Relaxed structures: HgI2 on Cu2WS4

In the stack, the two sheets are strained by up to about 3% to share a cell.

The stack (Cu10Hg8I16S20W5), relaxed in r2SCAN+rVV10:
59
Lattice="12.1972 0 0 0 12.1972 0 0 0 23.6257" pbc="T T F"
S 1.745 0.578 7.007
S 5.582 1.853 7.014
S 9.056 3.015 7.021
S 0.7 4.302 7.014
S 4.174 5.458 7.013
S 8.025 6.738 7.014
S 11.496 7.895 7.015
S 3.137 9.186 7.02
S 6.616 10.347 7.011
S 10.453 11.614 7.007
Cu 6.098 0.001 8.301
Cu 9.751 1.209 8.299
Cu 1.218 2.444 8.289
W 7.316 2.438 8.293
Cu 4.874 3.662 8.29
W 2.438 4.88 8.292
Cu 8.532 4.879 8.302
Cu 0 6.099 8.296
Cu 3.663 7.318 8.298
W 9.76 7.317 8.295
Cu 7.326 8.537 8.287
W 4.881 9.762 8.288
Cu 10.981 9.753 8.292
Cu 2.445 10.987 8.303
W 0 12.195 8.274
S 11.623 1.739 9.549
S 5.472 8.016 9.546
S 7.894 0.708 9.588
S 3.015 3.146 9.579
S 6.726 4.176 9.565
S 10.337 5.585 9.583
S 1.861 6.614 9.58
S 9.183 9.052 9.58
S 0.572 10.463 9.565
S 4.305 11.488 9.591
I 4.889 1.697 12.982
I 10.97 1.693 13.026
I 1.833 4.741 12.997
I 7.942 4.749 13.008
I 4.875 7.791 13.027
I 10.986 7.794 12.986
I 1.845 10.847 13.008
I 7.93 10.839 12.99
Hg 0.312 0.168 14.83
Hg 6.409 0.17 14.821
Hg 3.359 3.218 14.82
Hg 9.458 3.221 14.835
Hg 0.311 6.268 14.821
Hg 6.41 6.266 14.831
Hg 3.356 9.32 14.835
Hg 9.459 9.315 14.819
I 1.836 1.694 16.646
I 7.929 1.693 16.648
I 4.882 4.74 16.647
I 10.984 4.748 16.649
I 1.832 7.793 16.649
I 7.936 7.795 16.647
I 4.887 10.846 16.648
I 10.981 10.841 16.645
